Relaxed structures from a DFT study of PMe3 adsorbed on α-cristobalite SiO2(101) with 4.9 single silanols per nm²

They can include metastable forms and reference structures, such as a clean host or a free molecule. Learned potentials proposed many of the starting structures, and made any amorphous part.

A slab (C3H25O64PSi32), relaxed in r2SCAN+rVV10 with the first 40 atoms held:
125
Lattice="12.8567 0 0 -2.0524 12.6918 0 0 0 29" pbc="T T F"
H 7.08 2.814 5
H 3.353 5.987 5
H -0.375 9.16 5
H 8.755 12.333 5
H 1.73 0.184 5.474
H 10.859 3.357 5.474
H 7.132 6.53 5.474
H 3.405 9.703 5.474
O 5.86 1.102 6.332
O 2.133 4.275 6.332
O 11.262 7.448 6.332
O 7.535 10.621 6.332
Si 6.589 2.542 6.355
Si 2.862 5.715 6.355
Si -0.866 8.888 6.355
Si 8.264 12.061 6.355
Si 2.254 0.294 6.843
O 9.267 0.518 6.773
Si 11.383 3.467 6.843
O 5.539 3.691 6.773
Si 7.656 6.64 6.843
O 1.812 6.864 6.773
Si 3.929 9.813 6.843
O 10.941 10.037 6.773
O 0 2.816 6.898
O 9.129 5.989 6.898
O 5.402 9.162 6.898
O 1.675 12.335 6.898
Si 5.232 0.017 7.345
O 2.383 1.84 7.29
Si 1.505 3.19 7.345
O 11.512 5.013 7.29
Si 10.634 6.363 7.345
O 7.785 8.186 7.29
Si 6.907 9.536 7.345
O 4.058 11.358 7.29
O 7.806 2.577 7.414
O 4.078 5.75 7.414
O 0.351 8.923 7.414
O 9.48 12.096 7.414
Si 9.103 1.719 7.848
O 10.408 2.671 7.866
Si 5.38 4.894 7.852
O 6.681 5.85 7.862
Si 1.65 8.064 7.854
O 2.953 9.02 7.864
Si 10.778 11.238 7.855
O -0.773 12.19 7.865
O 5.232 0.64 8.836
O 1.54 3.816 8.829
O 10.665 7.002 8.825
O 6.943 10.182 8.82
O 8.876 1.144 9.339
O 5.212 4.331 9.357
O 1.459 7.485 9.351
O 10.562 10.68 9.356
O 9.251 5.3 10.233
O 5.467 8.505 10.197
Si 6.259 9.917 10.249
Si 4.584 0.416 10.297
O 0.115 2.133 10.258
Si 0.887 3.558 10.278
Si 10.009 6.731 10.267
O 1.739 11.695 10.306
O 3.594 1.64 10.649
O -0.145 4.761 10.595
O 8.97 7.919 10.61
O 5.24 11.119 10.588
Si 9.388 1.322 10.861
Si 5.693 4.551 10.889
Si 1.932 7.691 10.888
Si 11.043 10.86 10.893
O 10.855 0.681 11.037
O 7.163 3.937 11.143
O 3.412 7.091 11.124
O -0.347 10.227 11.091
O 9.519 2.877 11.277
O 5.809 6.119 11.265
O 2.034 9.255 11.269
O -1.701 12.412 11.327
O 5.768 0.414 11.402
Si 12.381 1.111 11.372
O 2.039 3.591 11.408
Si 8.717 4.275 11.378
O 11.167 6.754 11.396
Si 4.954 7.484 11.354
O 7.413 9.913 11.384
Si 1.185 10.625 11.399
Si -0.369 5.881 11.745
Si 8.734 9.051 11.745
Si 5.026 12.23 11.748
O 8.356 0.533 11.831
Si 3.388 2.775 11.796
O 4.645 3.787 11.842
O 0.896 6.883 11.835
O 9.997 10.055 11.836
O 12.545 1.872 12.796
O 8.965 4.96 12.839
O 5.169 8.211 12.802
O 1.284 11.245 12.893
H 9.884 4.946 13.144
O -0.715 5.137 13.155
H 6.068 8.165 13.155
O 8.388 8.336 13.169
H 4.915 10.545 13.212
H 2.152 11.498 13.223
O 4.764 11.498 13.176
O 3.259 2.134 13.274
H -0.354 4.248 13.264
H 8.727 7.443 13.303
H 11.979 1.52 13.542
H 2.465 1.623 13.453
H 7.707 11.61 13.458
H 8.454 1.488 14.186
H 9.007 10.988 14.479
C 8.108 11.605 14.472
P 10.581 0.625 14.959
H 7.365 11.166 15.143
C 8.93 1.386 15.161
H 9.035 2.381 15.595
H 8.288 0.779 15.804
C 11.089 0.388 16.703
H 9.969 12.516 16.741
H 11.26 1.357 17.173
H 8.273 12.541 17.269

A slab (C3H25O64PSi32), relaxed in r2SCAN+rVV10 with the first 40 atoms held:
125
Lattice="12.8567 0 0 -2.0524 12.6918 0 0 0 29" pbc="T T F"
H 7.08 2.814 5
H 3.353 5.987 5
H -0.375 9.16 5
H 8.755 12.333 5
H 1.73 0.184 5.474
H 10.859 3.357 5.474
H 7.132 6.53 5.474
H 3.405 9.703 5.474
O 5.86 1.102 6.332
O 2.133 4.275 6.332
O 11.262 7.448 6.332
O 7.535 10.621 6.332
Si 6.589 2.542 6.355
Si 2.862 5.715 6.355
Si -0.866 8.888 6.355
Si 8.264 12.061 6.355
Si 2.254 0.294 6.843
O 9.267 0.518 6.773
Si 11.383 3.467 6.843
O 5.539 3.691 6.773
Si 7.656 6.64 6.843
O 1.812 6.864 6.773
Si 3.929 9.813 6.843
O 10.941 10.037 6.773
O 0 2.816 6.898
O 9.129 5.989 6.898
O 5.402 9.162 6.898
O 1.675 12.335 6.898
Si 5.232 0.017 7.345
O 2.383 1.84 7.29
Si 1.505 3.19 7.345
O 11.512 5.013 7.29
Si 10.634 6.363 7.345
O 7.785 8.186 7.29
Si 6.907 9.536 7.345
O 4.058 11.358 7.29
O 7.806 2.577 7.414
O 4.078 5.75 7.414
O 0.351 8.923 7.414
O 9.48 12.096 7.414
Si 9.105 1.718 7.854
O 10.407 2.674 7.864
Si 5.376 4.893 7.851
O 6.681 5.845 7.865
Si 1.649 8.065 7.851
O 2.954 9.017 7.865
Si 10.781 11.24 7.852
O -0.774 12.195 7.862
O 5.27 0.661 8.822
O 1.539 3.834 8.822
O 10.631 6.985 8.836
O 6.939 10.163 8.828
O 5.161 4.328 9.349
O 1.431 7.495 9.347
O 8.913 1.14 9.352
O 10.609 10.677 9.356
O 0.055 2.17 10.204
O 1.8 11.645 10.218
Si 4.608 0.385 10.26
Si 0.855 3.577 10.253
O 9.189 5.358 10.317
Si 9.988 6.769 10.301
O 5.501 8.497 10.268
Si 6.287 9.915 10.278
O 3.563 1.569 10.599
O -0.151 4.786 10.596
O 8.997 7.994 10.648
O 5.259 11.122 10.594
Si 9.385 1.35 10.889
Si 5.641 4.511 10.883
Si 1.936 7.677 10.873
Si -1.761 10.9 10.886
O 10.863 0.746 11.127
O 7.107 3.879 11.095
O 3.405 7.038 11.055
O -0.29 10.289 11.132
O 9.491 2.915 11.265
O 5.752 6.062 11.319
O 2.069 9.235 11.28
O -1.646 12.47 11.257
O 5.761 0.415 11.395
Si 12.405 1.14 11.355
O 2.01 3.559 11.389
Si 8.638 4.282 11.403
O 11.173 6.769 11.402
Si 4.935 7.46 11.378
O 7.443 9.95 11.403
Si 1.263 10.63 11.37
Si 3.332 2.694 11.738
Si 5.03 12.237 11.746
O 8.345 0.551 11.839
O 4.592 3.705 11.825
Si -0.371 5.898 11.757
O 0.903 6.894 11.841
Si 8.789 9.131 11.794
O 10.05 10.137 11.843
O -0.235 1.857 12.808
O 5.141 8.198 12.809
O 1.503 11.337 12.822
O 8.731 4.891 12.903
H 2.414 11.302 13.147
H 0.663 1.804 13.162
O 3.011 1.975 13.166
H -0.469 4.216 13.227
O -0.655 5.161 13.178
H 9.597 5.157 13.229
O 4.684 11.494 13.155
H 3.318 1.066 13.272
O 8.646 8.489 13.271
H 5.046 10.607 13.275
H 2.752 5.131 13.42
H 7.828 8.014 13.447
H 4.898 7.643 13.603
H 5.55 4.235 14.086
C 2.707 5.354 14.487
H 1.902 6.076 14.631
H 2.475 4.438 15.036
P 4.296 6.083 15.027
C 5.392 4.62 15.092
H 6.363 4.904 15.5
H 4.959 3.828 15.707
C 3.976 6.373 16.808
H 3.235 7.164 16.926
H 3.609 5.466 17.296
H 4.896 6.692 17.299

A slab (C3H25O64PSi32), relaxed in r2SCAN+rVV10 with the first 40 atoms held:
125
Lattice="12.8567 0 0 -2.0524 12.6918 0 0 0 29" pbc="T T F"
H 7.08 2.814 5
H 3.353 5.987 5
H -0.375 9.16 5
H 8.755 12.333 5
H 1.73 0.184 5.474
H 10.859 3.357 5.474
H 7.132 6.53 5.474
H 3.405 9.703 5.474
O 5.86 1.102 6.332
O 2.133 4.275 6.332
O 11.262 7.448 6.332
O 7.535 10.621 6.332
Si 6.589 2.542 6.355
Si 2.862 5.715 6.355
Si -0.866 8.888 6.355
Si 8.264 12.061 6.355
Si 2.254 0.294 6.843
O 9.267 0.518 6.773
Si 11.383 3.467 6.843
O 5.539 3.691 6.773
Si 7.656 6.64 6.843
O 1.812 6.864 6.773
Si 3.929 9.813 6.843
O 10.941 10.037 6.773
O 0 2.816 6.898
O 9.129 5.989 6.898
O 5.402 9.162 6.898
O 1.675 12.335 6.898
Si 5.232 0.017 7.345
O 2.383 1.84 7.29
Si 1.505 3.19 7.345
O 11.512 5.013 7.29
Si 10.634 6.363 7.345
O 7.785 8.186 7.29
Si 6.907 9.536 7.345
O 4.058 11.358 7.29
O 7.806 2.577 7.414
O 4.078 5.75 7.414
O 0.351 8.923 7.414
O 9.48 12.096 7.414
Si 9.107 1.72 7.85
O 10.408 2.677 7.862
Si 5.377 4.89 7.852
O 6.679 5.847 7.864
Si 1.651 8.066 7.855
O 2.954 9.02 7.864
Si 10.775 11.238 7.85
O -0.774 12.188 7.865
O 5.272 0.641 8.83
O 1.534 3.83 8.825
O 10.668 7.008 8.821
O 6.9 10.172 8.829
O 5.183 4.298 9.343
O 10.536 10.669 9.343
O 8.934 1.154 9.351
O 1.466 7.511 9.364
O 0.103 2.142 10.234
O 9.181 5.349 10.207
O 1.736 11.675 10.226
Si 4.599 0.387 10.271
Si 0.874 3.566 10.267
Si 9.983 6.755 10.253
O 5.462 8.532 10.29
Si 6.252 9.95 10.289
O 3.581 1.604 10.583
O -0.154 4.766 10.607
O 8.972 7.965 10.588
O 5.252 11.162 10.65
Si 9.409 1.382 10.883
Si 5.657 4.511 10.878
Si 1.922 7.708 10.907
Si 11.046 10.851 10.867
O -0.339 10.215 11.021
O 10.876 0.765 11.143
O 7.135 3.913 11.123
O 9.536 2.953 11.247
O 5.764 6.081 11.231
O 3.391 7.096 11.168
O 2.024 9.266 11.329
O -1.672 12.41 11.271
O 5.736 0.395 11.418
Si 12.429 1.112 11.377
O 2.032 3.586 11.396
Si 8.676 4.313 11.353
O 11.135 6.747 11.39
Si 4.944 7.461 11.395
O 7.438 9.957 11.387
Si 1.18 10.646 11.353
Si 3.353 2.713 11.741
Si -0.395 5.893 11.745
Si 8.742 9.077 11.745
O 8.345 0.634 11.83
O 4.616 3.721 11.834
O 0.864 6.905 11.837
O 10.023 10.062 11.843
Si 5.049 12.296 11.802
O -0.185 1.804 12.835
O 8.892 5.021 12.809
O 1.325 11.393 12.79
O 5.159 8.068 12.889
O 3.018 1.96 13.148
H 6.075 8.244 13.146
H 3.335 1.052 13.231
H 0.727 1.766 13.159
H 9.791 4.97 13.161
O -0.725 5.174 13.171
H 8.674 7.413 13.241
O 8.396 8.332 13.153
H -0.391 4.279 13.296
O 4.957 11.668 13.285
H 1.878 10.926 13.465
H 4.207 11.096 13.508
H 3.14 7.494 14.212
H 1.415 7.832 14.408
C 2.397 7.946 14.869
P 2.787 9.717 15.076
H 5.145 9.263 15.344
H 2.402 7.428 15.831
C 4.369 9.67 15.991
H 0.591 10.17 15.998
H 4.661 10.683 16.271
C 1.609 10.21 16.389
H 1.811 11.236 16.7
H 4.287 9.054 16.889
H 1.682 9.553 17.259

A slab (C3H25O64PSi32), relaxed in r2SCAN+rVV10 with the first 40 atoms held:
125
Lattice="12.8567 0 0 -2.0524 12.6918 0 0 0 29" pbc="T T F"
H 7.08 2.814 5
H 3.353 5.987 5
H -0.375 9.16 5
H 8.755 12.333 5
H 1.73 0.184 5.474
H 10.859 3.357 5.474
H 7.132 6.53 5.474
H 3.405 9.703 5.474
O 5.86 1.102 6.332
O 2.133 4.275 6.332
O 11.262 7.448 6.332
O 7.535 10.621 6.332
Si 6.589 2.542 6.355
Si 2.862 5.715 6.355
Si -0.866 8.888 6.355
Si 8.264 12.061 6.355
Si 2.254 0.294 6.843
O 9.267 0.518 6.773
Si 11.383 3.467 6.843
O 5.539 3.691 6.773
Si 7.656 6.64 6.843
O 1.812 6.864 6.773
Si 3.929 9.813 6.843
O 10.941 10.037 6.773
O 0 2.816 6.898
O 9.129 5.989 6.898
O 5.402 9.162 6.898
O 1.675 12.335 6.898
Si 5.232 0.017 7.345
O 2.383 1.84 7.29
Si 1.505 3.19 7.345
O 11.512 5.013 7.29
Si 10.634 6.363 7.345
O 7.785 8.186 7.29
Si 6.907 9.536 7.345
O 4.058 11.358 7.29
O 7.806 2.577 7.414
O 4.078 5.75 7.414
O 0.351 8.923 7.414
O 9.48 12.096 7.414
Si 5.38 4.894 7.85
Si 9.101 1.718 7.851
O 10.408 2.669 7.865
O 6.68 5.851 7.862
Si 1.65 8.063 7.852
O 2.951 9.02 7.864
Si 10.78 11.24 7.855
O -0.773 12.193 7.864
O 5.224 0.652 8.83
O 1.544 3.812 8.832
O 10.664 7.004 8.824
O 6.942 10.181 8.821
O 8.862 1.151 9.343
O 1.456 7.469 9.342
O 5.207 4.327 9.35
O 10.593 10.685 9.364
O 0.061 2.154 10.229
O 9.232 5.315 10.232
O 5.45 8.525 10.205
Si 4.575 0.432 10.29
Si 0.872 3.558 10.272
Si 10.002 6.739 10.265
Si 6.254 9.93 10.252
O 1.73 11.708 10.293
O -0.146 4.776 10.585
O 8.974 7.938 10.605
O 5.245 11.141 10.587
O 3.579 1.647 10.65
Si 9.37 1.333 10.869
Si 5.682 4.558 10.881
Si 1.929 7.684 10.877
Si 11.049 10.879 10.907
O 10.841 0.698 11.026
O 7.148 3.939 11.143
O 3.407 7.086 11.125
O 5.81 6.129 11.242
O 2.035 9.255 11.226
O -0.34 10.266 11.167
O 9.509 2.892 11.272
O -1.705 12.437 11.331
O 5.761 0.437 11.389
Si 12.361 1.126 11.356
O 2.007 3.566 11.421
Si 8.701 4.286 11.376
O 11.161 6.759 11.395
Si 4.949 7.487 11.352
O 7.405 9.919 11.39
Si 1.213 10.633 11.394
Si -0.375 5.887 11.741
Si 8.732 9.064 11.744
Si 5.014 12.251 11.745
O 8.345 0.546 11.844
Si 3.376 2.78 11.804
O 4.616 3.814 11.828
O 0.887 6.896 11.834
O 9.99 10.076 11.836
O 12.503 1.871 12.795
O 8.944 4.982 12.833
O 5.166 8.195 12.809
O 1.425 11.235 12.89
O -0.712 5.137 13.148
H 2.34 11.421 13.143
H -0.392 4.229 13.236
H 9.855 4.944 13.157
H 6.066 8.144 13.159
O 8.402 8.343 13.168
H 4.946 10.584 13.239
O 4.67 11.505 13.153
O 3.293 2.154 13.288
H 8.731 7.446 13.291
H 0.232 1.425 13.457
H 2.544 1.585 13.525
H -0.728 10.687 14.169
H 10.438 11.152 14.398
C -1.424 11.184 14.845
P 1.156 0.225 15.072
H 1.413 12.257 15.305
H -1.444 10.649 15.798
C 2.741 0.044 15.962
H 11.873 0.844 16.033
H 3.126 1.027 16.234
C 0.039 0.792 16.408
H 0.332 1.791 16.731
H 0.565 12.13 16.864
H 0.07 0.117 17.267
